Relaxed structures: Mg0.3125Zn0.6875O/ZnO on Mg0.3125Zn0.6875O(0001)

Each layer is strained to the substrate's lattice, and an alloy is one quasirandom cell.

Bulk Mg0.3125Zn0.6875O, strained in its (0001) plane (5 Mg, 16 O and 11 Zn atoms), relaxed in r2SCAN+rVV10:
32
Lattice="6.46 0 0 -3.23 5.5945 0 0 0 10.3719" pbc="T T T"
O 1.605 0.925 0.672
O 4.851 0.928 0.69
O -0.002 3.728 0.679
O 3.23 3.741 0.666
Mg 0.003 1.871 1.268
Zn 3.22 1.871 1.275
Mg -1.611 4.658 1.266
Mg 1.609 4.654 1.262
O -0.017 1.859 3.24
O -1.619 4.66 3.237
O 1.61 4.675 3.231
O 3.23 1.862 3.261
Zn 1.604 0.934 3.872
Mg 4.839 0.93 3.872
Zn 0.006 3.728 3.872
Zn 3.214 3.734 3.873
O 4.864 0.941 5.835
O 1.606 0.939 5.853
O 0.006 3.718 5.853
O 3.229 3.732 5.853
Mg 0.002 1.865 6.484
Zn 3.238 1.852 6.457
Zn -1.603 4.666 6.46
Zn 1.609 4.677 6.471
O 0.003 1.861 8.446
O 3.237 1.86 8.437
O -1.609 4.66 8.445
O 1.617 4.665 8.453
Zn 1.625 0.934 9.07
Zn 4.846 0.938 9.087
Zn 0.004 3.724 9.078
Zn 3.235 3.721 9.06

A superlattice of the two layers (9 Mg, 48 O and 39 Zn atoms), relaxed in r2SCAN:
96
Lattice="6.46 0 0 -3.23 5.5945 0 0 0 31.1853" pbc="T T T"
O 1.6 0.921 0.671
O 4.857 0.922 0.683
O -0.002 3.726 0.672
O 3.23 3.741 0.669
Mg 0.003 1.873 1.267
Zn 3.223 1.865 1.27
Mg 1.606 4.649 1.261
Mg -1.608 4.654 1.264
O -0.02 1.855 3.235
O -1.616 4.658 3.23
O 1.61 4.675 3.226
O 3.233 1.859 3.256
Zn 1.604 0.932 3.869
Mg 4.837 0.926 3.868
Zn 0.008 3.726 3.871
Zn 3.217 3.733 3.869
O 1.61 0.939 5.849
O 4.871 0.94 5.826
O 0.012 3.716 5.851
O 3.236 3.732 5.85
Mg 0.007 1.863 6.471
Zn 3.246 1.851 6.454
Zn -1.596 4.666 6.461
Zn 1.616 4.676 6.47
O 0.01 1.862 8.43
O 3.243 1.86 8.434
O -1.602 4.66 8.444
O 1.625 4.665 8.451
Zn 1.628 0.934 9.071
Zn 4.856 0.939 9.081
Zn 0.011 3.722 9.076
Zn 3.242 3.721 9.064
O 1.605 0.924 11.043
O 0.003 3.729 11.047
O 3.234 3.745 11.039
O 4.861 0.927 11.056
Mg 0.008 1.877 11.635
Zn 3.226 1.87 11.64
Mg -1.605 4.657 11.634
Mg 1.611 4.654 11.631
O -0.024 1.862 13.597
O 3.231 1.865 13.624
O -1.62 4.665 13.597
O 1.607 4.686 13.595
Zn 1.597 0.942 14.232
Mg 4.838 0.937 14.241
Zn 0.004 3.729 14.232
Zn 3.212 3.74 14.233
O 1.608 0.936 16.214
O 4.839 0.935 16.202
O -0.003 3.732 16.213
O 3.222 3.734 16.214
Zn -0.011 1.865 16.847
Zn 3.227 1.866 16.844
Zn -1.62 4.665 16.841
Zn 1.609 4.671 16.849
O -0.004 1.866 18.827
O 3.226 1.866 18.825
O -1.619 4.663 18.822
O 1.611 4.664 18.828
Zn 1.611 0.933 19.455
Zn 4.841 0.934 19.457
Zn -0.004 3.731 19.456
Zn 3.227 3.731 19.456
O 1.613 0.933 21.435
O 4.842 0.933 21.436
O -0.003 3.73 21.435
O 3.228 3.73 21.435
Zn -0.002 1.865 22.065
Zn 3.227 1.865 22.065
Zn -1.617 4.662 22.065
Zn 1.613 4.662 22.065
O -0.002 1.864 24.043
O 3.228 1.864 24.044
O -1.616 4.661 24.044
O 1.613 4.661 24.043
Zn 1.613 0.932 24.669
Zn 4.844 0.931 24.669
Zn -0.001 3.729 24.671
Zn 3.228 3.729 24.67
O 1.613 0.931 26.647
O 4.845 0.93 26.647
O -0.001 3.728 26.649
O 3.228 3.729 26.648
Zn -0.001 1.863 27.275
Zn 3.229 1.863 27.269
Zn -1.616 4.66 27.274
Zn 1.614 4.661 27.276
O 3.23 1.861 29.246
O -0.003 1.861 29.257
O -1.616 4.66 29.253
O 1.614 4.662 29.257
Zn 1.619 0.932 29.88
Zn 4.838 0.933 29.887
Zn -0.002 3.727 29.882
Zn 3.23 3.721 29.879

A superlattice of the two layers (7 Mg, 48 O and 41 Zn atoms), relaxed in r2SCAN:
96
Lattice="6.46 0 0 -3.23 5.5945 0 0 0 31.1853" pbc="T T T"
O -0.02 1.853 0.667
O 3.231 1.854 0.659
O -1.622 4.655 0.66
O 1.608 4.669 0.659
Zn 1.61 0.933 1.274
Mg 4.831 0.926 1.267
Zn 0.002 3.723 1.279
Zn 3.214 3.72 1.274
O 4.868 0.939 3.224
O 1.607 0.938 3.252
O 0.009 3.713 3.255
O 3.233 3.728 3.253
Zn 3.244 1.848 3.856
Mg 0.003 1.861 3.875
Zn -1.601 4.664 3.863
Zn 1.613 4.676 3.87
O 0.007 1.86 5.833
O 3.239 1.858 5.835
O -1.606 4.659 5.845
O 1.621 4.664 5.85
Zn 1.625 0.933 6.474
Zn 4.852 0.938 6.484
Zn 0.007 3.722 6.478
Zn 3.238 3.72 6.465
O 1.602 0.923 8.447
O 0 3.727 8.449
O 3.232 3.744 8.441
O 4.86 0.926 8.46
Mg 0.006 1.876 9.045
Zn 3.224 1.87 9.045
Mg -1.606 4.656 9.039
Mg 1.608 4.651 9.034
O -0.024 1.859 11.011
O 3.229 1.864 11.028
O -1.619 4.663 11.003
O 1.608 4.681 10.998
Zn 1.601 0.938 11.645
Mg 4.833 0.932 11.646
Zn 0.006 3.731 11.646
Zn 3.213 3.738 11.642
O 1.607 0.946 13.625
O 4.865 0.948 13.605
O 0.007 3.722 13.624
O 3.232 3.737 13.622
Zn 3.241 1.859 14.238
Zn -1.602 4.672 14.237
Zn 1.611 4.682 14.247
Mg 0.003 1.871 14.25
O 0.003 1.87 16.21
O 3.234 1.867 16.222
O -1.61 4.667 16.221
O 1.616 4.669 16.227
Zn 1.615 0.939 16.857
Zn 4.851 0.941 16.861
Zn 0.002 3.73 16.859
Zn 3.234 3.733 16.851
O 1.616 0.935 18.834
O 4.847 0.936 18.837
O 0.001 3.732 18.836
O 3.232 3.732 18.829
Zn 0.002 1.868 19.464
Zn 3.231 1.868 19.462
Zn -1.614 4.665 19.462
Zn 1.617 4.664 19.462
O 0 1.866 21.441
O 3.23 1.866 21.439
O -1.615 4.663 21.439
O 1.615 4.663 21.439
Zn 1.615 0.933 22.068
Zn 4.844 0.933 22.067
Zn 0 3.731 22.068
Zn 3.23 3.73 22.068
O 1.613 0.932 24.044
O 4.843 0.932 24.043
O -0.001 3.729 24.044
O 3.228 3.729 24.044
Zn -0.002 1.864 24.67
Zn 3.228 1.864 24.67
Zn -1.617 4.661 24.669
Zn 1.613 4.662 24.67
O -0.005 1.862 26.645
O 3.227 1.862 26.646
O -1.619 4.66 26.644
O 1.611 4.661 26.646
Zn 1.611 0.93 27.269
Zn 4.841 0.93 27.275
Zn -0.004 3.727 27.268
Zn 3.226 3.728 27.268
O 1.609 0.928 29.243
O -0.006 3.725 29.241
O 3.225 3.726 29.241
O 4.839 0.93 29.253
Zn -0.001 1.864 29.874
Zn 3.219 1.864 29.867
Zn -1.62 4.657 29.869
Zn 1.609 4.652 29.869
